Relaxed structures from a DFT study of SnCl4 adsorbed on bare C54-TiSi2(001)

They can include metastable forms and reference structures, such as a clean host or a free molecule. Learned potentials proposed many of the starting structures, and made any amorphous part.

A slab (4 Cl, 64 Si, 1 Sn and 32 Ti atoms), relaxed in r2SCAN+rVV10 with the first 48 atoms held:
101
Lattice="12.5473 0 0 -1.763 12.492 0 0 0 27" pbc="T T F"
Si 4.962 0.254 5
Ti 2.242 0.781 5
Si 12.07 1.307 5
Si 9.447 1.816 5
Ti 6.727 2.342 5
Si 4.008 2.869 5
Si 1.384 3.377 5
Ti 11.212 3.904 5
Si 8.493 4.43 5
Si 5.869 4.939 5
Ti 3.15 5.465 5
Si 0.43 5.992 5
Si 10.354 6.5 5
Ti 7.635 7.027 5
Si 4.915 7.553 5
Si 2.292 8.062 5
Ti -0.428 8.588 5
Si 9.4 9.115 5
Si 6.776 9.623 5
Ti 4.057 10.15 5
Si 1.337 10.676 5
Si -1.286 11.184 5
Ti 8.542 11.711 5
Si 5.822 12.238 5
Ti 0 0 7.127
Si 9.828 0.527 7.127
Si 7.204 1.035 7.127
Ti 4.485 1.562 7.127
Si 1.765 2.088 7.127
Si 11.689 2.596 7.127
Ti 8.97 3.123 7.127
Si 6.25 3.65 7.127
Si 3.627 4.158 7.127
Ti 0.907 4.684 7.127
Si 10.735 5.211 7.127
Si 8.112 5.719 7.127
Ti 5.392 6.246 7.127
Si 2.673 6.773 7.127
Si 0.049 7.281 7.127
Ti 9.877 7.808 7.127
Si 7.157 8.334 7.127
Si 4.534 8.842 7.127
Ti 1.815 9.369 7.127
Si -0.905 9.896 7.127
Si 9.019 10.404 7.127
Ti 6.299 10.931 7.127
Si 3.58 11.457 7.127
Si 0.956 11.965 7.127
Si 3.576 0.502 9.248
Ti 7.169 4.693 9.242
Ti 3.608 7.806 9.244
Si 5.4 9.861 9.247
Ti 0.045 10.919 9.24
Si 0.932 1.001 9.315
Ti 10.765 1.56 9.306
Si 8.039 2.13 9.325
Si 5.395 2.631 9.25
Ti 2.697 3.123 9.349
Si -0.001 3.624 9.288
Si 9.905 4.147 9.262
Si 4.443 5.257 9.288
Si 1.813 5.76 9.253
Ti -0.88 6.249 9.3
Si 8.964 6.749 9.251
Si 6.336 7.241 9.283
Si 0.865 8.366 9.287
Si 10.8 8.87 9.291
Ti 8.076 9.368 9.323
Si 2.755 10.353 9.289
Si 9.867 11.43 9.289
Si 7.209 12.011 9.273
Ti 6.271 0.003 9.35
Si 8.601 7.88 11.347
Si 7.522 10.84 11.342
Si 11.295 0.172 11.373
Si 5.772 1.527 11.361
Si 3.235 1.615 11.358
Si 10.191 2.955 11.356
Ti 4.887 3.951 11.391
Si 2.187 4.653 11.363
Si -0.379 4.813 11.377
Ti 9.465 5.455 11.4
Si 6.735 5.914 11.438
Ti 1.294 7.061 11.412
Si 11.155 7.659 11.38
Ti 5.906 8.549 11.387
Si 0.509 9.681 11.413
Si 4.963 10.938 11.363
Ti 2.321 11.673 11.383
Si -0.374 12.15 11.416
Ti 8.46 0.816 11.543
Ti 0.512 2.315 11.532
Si 7.583 3.529 11.465
Si 4.042 6.604 11.45
Si 3.152 8.994 11.457
Ti 10.314 10.162 11.556
Cl 8.339 0.759 13.918
Cl 0.609 2.317 13.897
Cl 10.015 10.171 13.937
Sn 11.112 0.335 14.317
Cl 11.097 0.252 16.709

A slab (4 Cl, 64 Si, 1 Sn and 32 Ti atoms), relaxed in r2SCAN+rVV10 with the first 48 atoms held:
101
Lattice="12.5473 0 0 -1.763 12.492 0 0 0 27" pbc="T T F"
Si 4.962 0.254 5
Ti 2.242 0.781 5
Si 12.07 1.307 5
Si 9.447 1.816 5
Ti 6.727 2.342 5
Si 4.008 2.869 5
Si 1.384 3.377 5
Ti 11.212 3.904 5
Si 8.493 4.43 5
Si 5.869 4.939 5
Ti 3.15 5.465 5
Si 0.43 5.992 5
Si 10.354 6.5 5
Ti 7.635 7.027 5
Si 4.915 7.553 5
Si 2.292 8.062 5
Ti -0.428 8.588 5
Si 9.4 9.115 5
Si 6.776 9.623 5
Ti 4.057 10.15 5
Si 1.337 10.676 5
Si -1.286 11.184 5
Ti 8.542 11.711 5
Si 5.822 12.238 5
Ti 0 0 7.127
Si 9.828 0.527 7.127
Si 7.204 1.035 7.127
Ti 4.485 1.562 7.127
Si 1.765 2.088 7.127
Si 11.689 2.596 7.127
Ti 8.97 3.123 7.127
Si 6.25 3.65 7.127
Si 3.627 4.158 7.127
Ti 0.907 4.684 7.127
Si 10.735 5.211 7.127
Si 8.112 5.719 7.127
Ti 5.392 6.246 7.127
Si 2.673 6.773 7.127
Si 0.049 7.281 7.127
Ti 9.877 7.808 7.127
Si 7.157 8.334 7.127
Si 4.534 8.842 7.127
Ti 1.815 9.369 7.127
Si -0.905 9.896 7.127
Si 9.019 10.404 7.127
Ti 6.299 10.931 7.127
Si 3.58 11.457 7.127
Si 0.956 11.965 7.127
Si 8.061 2.062 9.249
Ti 11.653 6.255 9.241
Ti 8.093 9.368 9.244
Si 9.885 11.422 9.247
Ti 4.529 12.48 9.239
Si 3.567 0.499 9.288
Si 0.909 1.081 9.273
Si 5.418 2.561 9.316
Ti 2.702 3.122 9.306
Si -0.025 3.692 9.324
Si 9.879 4.192 9.251
Ti 7.182 4.684 9.35
Si 4.484 5.185 9.287
Si 1.842 5.71 9.26
Si 8.928 6.819 9.288
Si 6.298 7.321 9.253
Ti 3.605 7.811 9.3
Si 0.902 8.31 9.251
Si 10.821 8.803 9.284
Si 5.349 9.927 9.287
Si 2.737 10.431 9.29
Ti 0.014 10.93 9.324
Si 7.241 11.916 9.288
Ti 10.756 1.564 9.35
Si 0.537 9.441 11.346
Si -0.542 12.402 11.341
Si 11.209 0.007 11.363
Ti 8.569 0.743 11.385
Si 5.872 1.218 11.416
Si 3.233 1.732 11.374
Si 10.255 3.087 11.361
Si 7.72 3.176 11.358
Si 2.126 4.519 11.354
Ti 9.372 5.513 11.391
Si 6.673 6.215 11.362
Si 4.106 6.374 11.377
Ti 1.402 7.016 11.4
Si 11.219 7.475 11.438
Si 8.529 8.165 11.45
Ti 5.779 8.623 11.412
Si 3.092 9.22 11.379
Ti 10.39 10.111 11.388
Si 4.992 11.243 11.413
Ti 0.396 2.378 11.54
Ti 4.998 3.877 11.532
Si -0.479 5.09 11.464
Si 7.636 10.557 11.457
Ti 2.25 11.721 11.555
Cl 0.278 2.322 13.917
Cl 5.088 3.878 13.897
Cl 1.944 11.723 13.933
Sn 3.046 1.893 14.316
Cl 3.026 1.819 16.708

A slab (4 Cl, 64 Si, 1 Sn and 32 Ti atoms), relaxed in r2SCAN+rVV10 with the first 48 atoms held:
101
Lattice="12.5473 0 0 -1.763 12.492 0 0 0 27" pbc="T T F"
Si 4.962 0.254 5
Ti 2.242 0.781 5
Si 12.07 1.307 5
Si 9.447 1.816 5
Ti 6.727 2.342 5
Si 4.008 2.869 5
Si 1.384 3.377 5
Ti 11.212 3.904 5
Si 8.493 4.43 5
Si 5.869 4.939 5
Ti 3.15 5.465 5
Si 0.43 5.992 5
Si 10.354 6.5 5
Ti 7.635 7.027 5
Si 4.915 7.553 5
Si 2.292 8.062 5
Ti -0.428 8.588 5
Si 9.4 9.115 5
Si 6.776 9.623 5
Ti 4.057 10.15 5
Si 1.337 10.676 5
Si -1.286 11.184 5
Ti 8.542 11.711 5
Si 5.822 12.238 5
Ti 0 0 7.127
Si 9.828 0.527 7.127
Si 7.204 1.035 7.127
Ti 4.485 1.562 7.127
Si 1.765 2.088 7.127
Si 11.689 2.596 7.127
Ti 8.97 3.123 7.127
Si 6.25 3.65 7.127
Si 3.627 4.158 7.127
Ti 0.907 4.684 7.127
Si 10.735 5.211 7.127
Si 8.112 5.719 7.127
Ti 5.392 6.246 7.127
Si 2.673 6.773 7.127
Si 0.049 7.281 7.127
Ti 9.877 7.808 7.127
Si 7.157 8.334 7.127
Si 4.534 8.842 7.127
Ti 1.815 9.369 7.127
Si -0.905 9.896 7.127
Si 9.019 10.404 7.127
Ti 6.299 10.931 7.127
Si 3.58 11.457 7.127
Si 0.956 11.965 7.127
Si 3.567 0.507 9.231
Si 5.41 2.582 9.247
Si 4.468 5.226 9.248
Si 6.311 7.299 9.231
Ti 8.071 9.378 9.229
Si 5.377 9.885 9.239
Si 2.737 10.414 9.24
Ti 0.042 10.921 9.229
Si 0.932 0.996 9.307
Ti 10.765 1.558 9.332
Si 8.06 2.041 9.285
Ti 2.7 3.122 9.311
Ti 7.178 4.686 9.311
Si 1.817 5.766 9.284
Ti 11.659 6.25 9.333
Si 8.945 6.812 9.306
Ti 3.605 7.819 9.301
Si 0.868 8.346 9.311
Si 10.814 8.853 9.265
Si 9.847 11.447 9.265
Si 7.246 11.954 9.311
Ti 4.509 12.481 9.302
Si -0.031 3.659 9.355
Si 9.909 4.148 9.354
Si 5.73 1.431 11.349
Si 3.202 1.65 11.312
Ti 4.938 3.904 11.346
Si 6.675 6.155 11.314
Si 4.147 6.378 11.349
Si 3.076 9.268 11.324
Si 5.034 11.029 11.323
Si 11.324 0.137 11.356
Si 7.636 3.206 11.362
Si 2.241 4.602 11.361
Si 11.1 7.673 11.355
Si 8.502 8.16 11.407
Ti 5.84 8.593 11.378
Si 0.462 9.674 11.409
Ti 10.33 10.15 11.429
Si 7.649 10.627 11.408
Ti 2.274 11.706 11.378
Si -0.389 12.139 11.408
Ti 0.557 2.284 11.518
Si 10.147 2.865 11.519
Si -0.27 4.939 11.518
Ti 9.32 5.523 11.518
Ti 8.477 0.713 11.583
Ti 1.398 7.094 11.582
Cl 8.424 0.655 13.845
Cl 0.891 2.188 13.829
Sn 11.213 3.903 13.784
Cl 8.989 5.62 13.829
Cl 1.445 7.15 13.845

A slab (4 Cl, 64 Si, 1 Sn and 32 Ti atoms), relaxed in rev-vdW-DF2 with the first 48 atoms held:
101
Lattice="12.6175 0 0 -1.7729 12.5619 0 0 0 27.1512" pbc="T T F"
Si 4.99 0.255 5.028
Ti 2.255 0.785 5.028
Si 12.138 1.314 5.028
Si 9.5 1.826 5.028
Ti 6.765 2.355 5.028
Si 4.03 2.885 5.028
Si 1.392 3.396 5.028
Ti 11.275 3.926 5.028
Si 8.541 4.455 5.028
Si 5.902 4.967 5.028
Ti 3.168 5.496 5.028
Si 0.432 6.026 5.028
Si 10.412 6.536 5.028
Ti 7.678 7.066 5.028
Si 4.942 7.595 5.028
Si 2.305 8.107 5.028
Ti -0.43 8.636 5.028
Si 9.453 9.166 5.028
Si 6.814 9.677 5.028
Ti 4.08 10.207 5.028
Si 1.344 10.736 5.028
Si -1.293 11.247 5.028
Ti 8.59 11.777 5.028
Si 5.855 12.306 5.028
Ti 0 0 7.167
Si 9.883 0.53 7.167
Si 7.244 1.041 7.167
Ti 4.51 1.571 7.167
Si 1.775 2.1 7.167
Si 11.755 2.611 7.167
Ti 9.02 3.141 7.167
Si 6.285 3.67 7.167
Si 3.647 4.181 7.167
Ti 0.912 4.71 7.167
Si 10.795 5.24 7.167
Si 8.157 5.751 7.167
Ti 5.422 6.281 7.167
Si 2.688 6.811 7.167
Si 0.049 7.322 7.167
Ti 9.932 7.852 7.167
Si 7.197 8.381 7.167
Si 4.559 8.892 7.167
Ti 1.825 9.421 7.167
Si -0.91 9.951 7.167
Si 9.069 10.462 7.167
Ti 6.334 10.992 7.167
Si 3.6 11.521 7.167
Si 0.961 12.032 7.167
Si 3.596 0.508 9.338
Si 0.909 1.077 9.331
Si 8.109 2.087 9.302
Si 5.428 2.607 9.347
Ti 2.71 3.146 9.343
Si 9.934 4.209 9.301
Si 4.506 5.23 9.346
Si 1.843 5.745 9.315
Ti 11.72 6.289 9.296
Si 8.987 6.85 9.335
Si 6.336 7.346 9.306
Ti 3.623 7.855 9.336
Si 0.91 8.366 9.308
Si 10.876 8.854 9.332
Ti 8.143 9.416 9.301
Si 5.393 9.96 9.322
Si 9.947 11.492 9.3
Si 7.273 11.981 9.332
Ti 4.555 12.551 9.318
Ti 10.813 1.57 9.394
Si -0.017 3.707 9.377
Ti 7.225 4.708 9.389
Si 2.748 10.477 9.352
Ti 0.018 10.994 9.365
Si 11.267 0.028 11.429
Ti 8.598 0.747 11.424
Si 5.859 1.341 11.434
Si 3.215 1.756 11.431
Si 10.337 3.088 11.426
Si 7.776 3.22 11.431
Si 2.161 4.539 11.425
Ti 9.435 5.531 11.443
Si 6.709 6.204 11.425
Si 4.11 6.462 11.449
Si 0.538 9.527 11.419
Ti 10.441 10.174 11.442
Si 5.062 11.208 11.445
Si -0.537 12.441 11.417
Si -0.465 5.11 11.53
Ti 1.399 7.063 11.459
Si 11.267 7.532 11.501
Si 8.599 8.184 11.509
Ti 5.832 8.646 11.463
Si 3.126 9.237 11.459
Si 7.675 10.638 11.517
Ti 0.422 2.385 11.598
Ti 4.987 3.91 11.587
Ti 2.279 11.796 11.6
Cl 0.271 2.351 13.962
Cl 5.097 3.943 13.955
Cl 2.119 11.798 13.974
Sn 3.097 1.923 14.459
Cl 3.146 1.88 16.88

A slab (4 Cl, 64 Si, 1 Sn and 32 Ti atoms), relaxed in vdW-DF2 with the first 48 atoms held:
101
Lattice="12.8861 0 0 -1.8106 12.8293 0 0 0 27.729" pbc="T T F"
Si 5.096 0.261 5.135
Ti 2.303 0.802 5.135
Si 12.396 1.342 5.135
Si 9.702 1.865 5.135
Ti 6.909 2.405 5.135
Si 4.116 2.946 5.135
Si 1.421 3.468 5.135
Ti 11.515 4.009 5.135
Si 8.722 4.55 5.135
Si 6.028 5.072 5.135
Ti 3.235 5.613 5.135
Si 0.442 6.154 5.135
Si 10.634 6.676 5.135
Ti 7.841 7.217 5.135
Si 5.048 7.757 5.135
Si 2.354 8.28 5.135
Ti -0.44 8.82 5.135
Si 9.654 9.361 5.135
Si 6.959 9.883 5.135
Ti 4.166 10.424 5.135
Si 1.373 10.964 5.135
Si -1.321 11.486 5.135
Ti 8.773 12.027 5.135
Si 5.979 12.568 5.135
Ti 0 0 7.319
Si 10.093 0.541 7.319
Si 7.399 1.063 7.319
Ti 4.606 1.604 7.319
Si 1.813 2.144 7.319
Si 12.005 2.666 7.319
Ti 9.212 3.207 7.319
Si 6.419 3.749 7.319
Si 3.725 4.27 7.319
Ti 0.931 4.811 7.319
Si 11.025 5.352 7.319
Si 8.331 5.873 7.319
Ti 5.538 6.415 7.319
Si 2.745 6.956 7.319
Si 0.05 7.478 7.319
Ti 10.144 8.019 7.319
Si 7.35 8.559 7.319
Si 4.656 9.081 7.319
Ti 1.864 9.622 7.319
Si -0.929 10.163 7.319
Si 9.262 10.685 7.319
Ti 6.469 11.226 7.319
Si 3.677 11.766 7.319
Si 0.982 12.288 7.319
Si 7.295 12.317 9.445
Si 3.654 0.585 9.52
Ti 11.038 1.582 9.543
Si 8.25 2.19 9.462
Si 5.501 2.686 9.531
Ti 2.722 3.248 9.52
Si -0.087 3.705 9.487
Si 10.23 4.219 9.54
Si 1.953 5.901 9.49
Si 9.202 6.98 9.529
Si 6.523 7.486 9.507
Ti 3.721 8.017 9.548
Si 0.954 8.595 9.495
Si 11.1 9.014 9.478
Si 2.805 10.723 9.505
Ti 0.027 11.235 9.529
Si 10.232 11.713 9.466
Ti 4.622 12.817 9.49
Si 0.89 1.059 9.555
Ti 7.378 4.823 9.567
Si 4.571 5.294 9.57
Ti -0.851 6.359 9.593
Ti 8.326 9.613 9.61
Si 5.548 10.204 9.564
Si 1.041 4.761 11.433
Si 8.77 12.14 11.369
Ti 8.545 0.827 11.591
Si 5.84 1.371 11.586
Si 3.216 1.813 11.599
Si 7.973 3.335 11.638
Ti 9.694 5.542 11.637
Si 3.283 9.611 11.63
Si 0.673 9.813 11.616
Ti 10.687 10.38 11.629
Si -0.696 12.63 11.647
Si 10.462 2.965 11.687
Si 6.657 6.305 11.657
Si 4.057 6.398 11.693
Ti 1.478 7.319 11.66
Si 11.68 7.993 11.699
Ti 5.947 8.804 11.656
Si 5.2 11.416 11.723
Ti 0.395 2.328 11.793
Si 9.076 8.064 11.79
Ti 2.281 12.09 11.754
Ti 5.188 3.953 11.861
Si 8.111 10.06 12.518
Si -0.73 5.894 12.612
Cl 0.222 2.265 14.222
Cl 5.174 3.963 14.208
Cl 2.091 12.031 14.22
Sn 2.818 1.615 15.239
Cl 1.901 0.468 17.202

A slab (4 Cl, 64 Si, 1 Sn and 32 Ti atoms), relaxed in optB88-vdW with the first 48 atoms held:
101
Lattice="12.6778 0 0 -1.7814 12.6219 0 0 0 27.2808" pbc="T T F"
Si 5.014 0.257 5.052
Ti 2.265 0.789 5.052
Si 12.195 1.321 5.052
Si 9.545 1.835 5.052
Ti 6.797 2.366 5.052
Si 4.05 2.899 5.052
Si 1.398 3.412 5.052
Ti 11.329 3.945 5.052
Si 8.581 4.476 5.052
Si 5.93 4.99 5.052
Ti 3.183 5.522 5.052
Si 0.434 6.054 5.052
Si 10.462 6.568 5.052
Ti 7.714 7.1 5.052
Si 4.966 7.632 5.052
Si 2.316 8.146 5.052
Ti -0.433 8.677 5.052
Si 9.498 9.21 5.052
Si 6.847 9.723 5.052
Ti 4.099 10.256 5.052
Si 1.351 10.787 5.052
Si -1.299 11.3 5.052
Ti 8.631 11.833 5.052
Si 5.883 12.365 5.052
Ti 0 0 7.201
Si 9.93 0.532 7.201
Si 7.279 1.046 7.201
Ti 4.532 1.578 7.201
Si 1.783 2.11 7.201
Si 11.811 2.623 7.201
Ti 9.063 3.156 7.201
Si 6.315 3.688 7.201
Si 3.665 4.201 7.201
Ti 0.916 4.733 7.201
Si 10.847 5.265 7.201
Si 8.196 5.779 7.201
Ti 5.448 6.311 7.201
Si 2.701 6.843 7.201
Si 0.049 7.357 7.201
Ti 9.98 7.889 7.201
Si 7.231 8.421 7.201
Si 4.581 8.934 7.201
Ti 1.834 9.466 7.201
Si -0.914 9.999 7.201
Si 9.113 10.512 7.201
Ti 6.364 11.045 7.201
Si 3.617 11.576 7.201
Si 0.966 12.089 7.201
Si 8.155 2.091 9.34
Si 9.98 4.227 9.343
Ti 11.777 6.321 9.327
Si 6.357 7.387 9.347
Si 0.923 8.406 9.343
Ti 8.179 9.462 9.333
Si 9.998 11.546 9.339
Ti 4.581 12.608 9.325
Si 3.613 0.506 9.38
Si 0.909 1.088 9.367
Ti 10.868 1.579 9.444
Si 5.467 2.587 9.407
Ti 2.728 3.158 9.386
Si -0.016 3.732 9.421
Ti 7.262 4.73 9.446
Si 4.544 5.234 9.381
Si 1.854 5.764 9.351
Si 9.031 6.892 9.377
Ti 3.645 7.89 9.397
Si 10.927 8.889 9.372
Si 5.414 10.033 9.378
Si 2.758 10.54 9.386
Ti 0.012 11.047 9.419
Si 7.31 12.033 9.375
Ti 8.66 0.75 11.466
Si 5.932 1.239 11.519
Si 3.258 1.759 11.468
Si 10.376 3.12 11.477
Si 7.817 3.207 11.476
Si 2.148 4.562 11.468
Ti 9.473 5.566 11.476
Si 6.75 6.279 11.482
Si 4.156 6.421 11.486
Ti 1.423 7.093 11.484
Ti 5.834 8.705 11.496
Si 3.118 9.329 11.492
Si 0.541 9.539 11.463
Ti 10.504 10.216 11.47
Si 5.06 11.358 11.527
Si -0.566 12.533 11.457
Si 9.525 12.615 11.483
Ti 0.42 2.405 11.637
Ti 5.039 3.906 11.63
Si -0.482 5.176 11.594
Si 11.336 7.548 11.563
Si 8.627 8.259 11.577
Si 7.711 10.642 11.589
Ti 2.283 11.856 11.654
Cl 0.287 2.373 14.013
Cl 5.152 3.92 13.996
Cl 1.987 11.814 14.029
Sn 3.093 1.897 14.531
Cl 3.077 1.785 16.953

The free adsorbate (4 Cl and 1 Sn atoms), relaxed in optB88-vdW:
5
pbc="F F F"
Sn 0 0 0
Cl -1.537 -1.024 -1.404
Cl 2.087 0.007 -1.014
Cl -0.666 2.184 0.416
Cl 0.117 -1.167 2.002

A slab (4 Cl, 64 Si, 1 Sn and 32 Ti atoms), relaxed in rev-vdW-DF2 with the first 48 atoms held:
101
Lattice="12.6175 0 0 -1.7729 12.5619 0 0 0 27.1512" pbc="T T F"
Si 4.99 0.255 5.028
Ti 2.255 0.785 5.028
Si 12.138 1.314 5.028
Si 9.5 1.826 5.028
Ti 6.765 2.355 5.028
Si 4.03 2.885 5.028
Si 1.392 3.396 5.028
Ti 11.275 3.926 5.028
Si 8.541 4.455 5.028
Si 5.902 4.967 5.028
Ti 3.168 5.496 5.028
Si 0.432 6.026 5.028
Si 10.412 6.536 5.028
Ti 7.678 7.066 5.028
Si 4.942 7.595 5.028
Si 2.305 8.107 5.028
Ti -0.43 8.636 5.028
Si 9.453 9.166 5.028
Si 6.814 9.677 5.028
Ti 4.08 10.207 5.028
Si 1.344 10.736 5.028
Si -1.293 11.247 5.028
Ti 8.59 11.777 5.028
Si 5.855 12.306 5.028
Ti 0 0 7.167
Si 9.883 0.53 7.167
Si 7.244 1.041 7.167
Ti 4.51 1.571 7.167
Si 1.775 2.1 7.167
Si 11.755 2.611 7.167
Ti 9.02 3.141 7.167
Si 6.285 3.67 7.167
Si 3.647 4.181 7.167
Ti 0.912 4.71 7.167
Si 10.795 5.24 7.167
Si 8.157 5.751 7.167
Ti 5.422 6.281 7.167
Si 2.688 6.811 7.167
Si 0.049 7.322 7.167
Ti 9.932 7.852 7.167
Si 7.197 8.381 7.167
Si 4.559 8.892 7.167
Ti 1.825 9.421 7.167
Si -0.91 9.951 7.167
Si 9.069 10.462 7.167
Ti 6.334 10.992 7.167
Si 3.6 11.521 7.167
Si 0.961 12.032 7.167
Si 0.904 1.071 9.322
Si 8.116 2.07 9.321
Si 9.922 4.202 9.29
Si 4.494 5.258 9.345
Si 1.841 5.73 9.31
Ti 11.72 6.282 9.297
Si 8.992 6.841 9.326
Si 6.329 7.362 9.292
Ti 3.623 7.851 9.294
Si 0.918 8.34 9.292
Si 10.872 8.862 9.326
Ti 8.144 9.421 9.297
Si 5.407 9.972 9.31
Si 2.752 10.445 9.345
Si 9.943 11.5 9.29
Ti 6.301 0.004 9.355
Si 3.588 0.544 9.401
Ti 10.819 1.57 9.39
Si 5.432 2.597 9.401
Ti 2.718 3.136 9.354
Si -0.009 3.687 9.36
Ti 7.22 4.723 9.364
Ti 0.028 10.979 9.364
Si 7.256 12.016 9.359
Si 11.336 0.049 11.397
Si 10.302 3.091 11.397
Si 7.736 3.248 11.408
Si 2.194 4.528 11.424
Ti 9.443 5.521 11.43
Si 6.733 6.232 11.387
Si 4.116 6.572 11.449
Si 3.131 9.131 11.449
Si 0.514 9.47 11.388
Ti 10.421 10.181 11.43
Si 5.052 11.174 11.423
Si -0.488 12.455 11.408
Si -0.438 5.008 11.469
Ti 1.381 7.026 11.452
Si 11.234 7.562 11.477
Si 8.631 8.14 11.477
Ti 5.866 8.676 11.452
Si 7.685 10.696 11.468
Ti 8.645 0.78 11.619
Si 5.93 1.299 11.569
Si 3.091 1.843 11.57
Ti 0.375 2.36 11.62
Ti 5.008 4.009 11.568
Ti 2.239 11.694 11.568
Cl 8.839 0.807 13.872
Sn 4.511 1.57 13.896
Cl 0.18 2.333 13.873
Cl 5.396 4.263 13.869
Cl 1.851 11.442 13.869

A slab (4 Cl, 64 Si, 1 Sn and 32 Ti atoms), relaxed in vdW-DF2 with the first 48 atoms held:
101
Lattice="12.8861 0 0 -1.8106 12.8293 0 0 0 27.729" pbc="T T F"
Si 5.096 0.261 5.135
Ti 2.303 0.802 5.135
Si 12.396 1.342 5.135
Si 9.702 1.865 5.135
Ti 6.909 2.405 5.135
Si 4.116 2.946 5.135
Si 1.421 3.468 5.135
Ti 11.515 4.009 5.135
Si 8.722 4.55 5.135
Si 6.028 5.072 5.135
Ti 3.235 5.613 5.135
Si 0.442 6.154 5.135
Si 10.634 6.676 5.135
Ti 7.841 7.217 5.135
Si 5.048 7.757 5.135
Si 2.354 8.28 5.135
Ti -0.44 8.82 5.135
Si 9.654 9.361 5.135
Si 6.959 9.883 5.135
Ti 4.166 10.424 5.135
Si 1.373 10.964 5.135
Si -1.321 11.486 5.135
Ti 8.773 12.027 5.135
Si 5.979 12.568 5.135
Ti 0 0 7.319
Si 10.093 0.541 7.319
Si 7.399 1.063 7.319
Ti 4.606 1.604 7.319
Si 1.813 2.144 7.319
Si 12.005 2.666 7.319
Ti 9.212 3.207 7.319
Si 6.419 3.749 7.319
Si 3.725 4.27 7.319
Ti 0.931 4.811 7.319
Si 11.025 5.352 7.319
Si 8.331 5.873 7.319
Ti 5.538 6.415 7.319
Si 2.745 6.956 7.319
Si 0.05 7.478 7.319
Ti 10.144 8.019 7.319
Si 7.35 8.559 7.319
Si 4.656 9.081 7.319
Ti 1.864 9.622 7.319
Si -0.929 10.163 7.319
Si 9.262 10.685 7.319
Ti 6.469 11.226 7.319
Si 3.677 11.766 7.319
Si 0.982 12.288 7.319
Ti 3.701 8.018 9.43
Si 0.928 1.058 9.508
Si 8.283 2.149 9.507
Si 0.021 3.724 9.523
Si 10.146 4.265 9.46
Ti 7.379 4.84 9.533
Si 1.879 5.842 9.482
Ti 11.971 6.411 9.546
Si 9.197 6.979 9.484
Si 6.472 7.502 9.482
Si 0.929 8.535 9.482
Si 11.091 9.058 9.484
Ti 8.316 9.625 9.546
Si 5.522 10.194 9.482
Ti 0.022 11.197 9.533
Si 10.141 11.772 9.46
Si 7.381 12.313 9.522
Ti 6.431 0.026 9.604
Si 3.71 0.546 9.646
Ti 11.049 1.604 9.569
Si 5.502 2.662 9.647
Ti 2.781 3.181 9.604
Si 4.591 5.417 9.558
Si 2.81 10.62 9.558
Si 11.58 0.06 11.607
Si 10.518 3.148 11.607
Si 7.963 3.38 11.618
Si 2.294 4.706 11.637
Si -0.341 4.946 11.634
Ti 9.69 5.612 11.578
Si 6.841 6.362 11.622
Ti 1.386 7.174 11.621
Ti 6.015 8.862 11.621
Si 0.561 9.675 11.622
Ti 10.597 10.425 11.578
Si 7.743 11.09 11.634
Si 5.107 11.331 11.637
Si -0.562 12.656 11.618
Si 4.146 6.857 11.719
Si 11.438 7.927 11.683
Si 8.849 8.11 11.683
Si 3.255 9.18 11.719
Ti 8.821 0.831 11.828
Ti 0.391 2.376 11.828
Ti 5.151 4.2 11.799
Ti 2.25 11.836 11.798
Si 3.054 1.612 11.852
Si 6.158 1.595 11.852
Cl 8.934 0.843 14.144
Cl 0.278 2.365 14.144
Sn 4.606 1.603 14.194
Cl 5.138 4.453 14.184
Cl 2.263 11.584 14.184

A slab (4 Cl, 64 Si, 1 Sn and 32 Ti atoms), relaxed in optB88-vdW with the first 48 atoms held:
101
Lattice="12.6778 0 0 -1.7814 12.6219 0 0 0 27.2808" pbc="T T F"
Si 5.014 0.257 5.052
Ti 2.265 0.789 5.052
Si 12.195 1.321 5.052
Si 9.545 1.835 5.052
Ti 6.797 2.366 5.052
Si 4.05 2.899 5.052
Si 1.398 3.412 5.052
Ti 11.329 3.945 5.052
Si 8.581 4.476 5.052
Si 5.93 4.99 5.052
Ti 3.183 5.522 5.052
Si 0.434 6.054 5.052
Si 10.462 6.568 5.052
Ti 7.714 7.1 5.052
Si 4.966 7.632 5.052
Si 2.316 8.146 5.052
Ti -0.433 8.677 5.052
Si 9.498 9.21 5.052
Si 6.847 9.723 5.052
Ti 4.099 10.256 5.052
Si 1.351 10.787 5.052
Si -1.299 11.3 5.052
Ti 8.631 11.833 5.052
Si 5.883 12.365 5.052
Ti 0 0 7.201
Si 9.93 0.532 7.201
Si 7.279 1.046 7.201
Ti 4.532 1.578 7.201
Si 1.783 2.11 7.201
Si 11.811 2.623 7.201
Ti 9.063 3.156 7.201
Si 6.315 3.688 7.201
Si 3.665 4.201 7.201
Ti 0.916 4.733 7.201
Si 10.847 5.265 7.201
Si 8.196 5.779 7.201
Ti 5.448 6.311 7.201
Si 2.701 6.843 7.201
Si 0.049 7.357 7.201
Ti 9.98 7.889 7.201
Si 7.231 8.421 7.201
Si 4.581 8.934 7.201
Ti 1.834 9.466 7.201
Si -0.914 9.999 7.201
Si 9.113 10.512 7.201
Ti 6.364 11.045 7.201
Si 3.617 11.576 7.201
Si 0.966 12.089 7.201
Si 9.97 4.219 9.328
Si 1.85 5.752 9.349
Ti 11.777 6.311 9.337
Si 6.358 7.398 9.33
Ti 3.641 7.889 9.335
Si 0.924 8.379 9.33
Ti 8.182 9.467 9.337
Si 5.432 10.026 9.349
Si 9.99 11.558 9.328
Ti 6.33 0.005 9.398
Si 3.609 0.553 9.45
Si 0.906 1.075 9.361
Ti 10.87 1.578 9.434
Si 8.157 2.081 9.361
Si 5.454 2.604 9.45
Ti 2.733 3.151 9.398
Si -0.006 3.702 9.401
Ti 7.256 4.747 9.409
Si 4.518 5.284 9.384
Si 9.037 6.877 9.365
Si 10.922 8.901 9.365
Si 2.763 10.494 9.384
Ti 0.026 11.031 9.409
Si 7.288 12.076 9.4
Si 11.398 0.043 11.442
Si 10.342 3.113 11.442
Si 6.771 6.279 11.433
Si 0.51 9.499 11.433
Si 7.774 3.252 11.453
Si 2.206 4.554 11.47
Si -0.434 5.023 11.51
Ti 9.491 5.548 11.463
Si 4.146 6.593 11.487
Ti 1.389 7.056 11.486
Si 11.281 7.6 11.527
Si 8.678 8.177 11.526
Ti 5.893 8.722 11.485
Si 3.135 9.185 11.487
Ti 10.468 10.229 11.463
Si 7.714 10.756 11.509
Si 5.075 11.222 11.47
Si -0.493 12.526 11.453
Si 5.97 1.307 11.625
Si 3.093 1.85 11.625
Ti 5.039 4.037 11.609
Ti 2.242 11.741 11.608
Ti 8.691 0.786 11.665
Ti 0.372 2.369 11.666
Cl 8.888 0.809 13.925
Sn 4.532 1.578 13.95
Cl 0.173 2.347 13.925
Cl 5.386 4.285 13.924
Cl 1.895 11.493 13.924
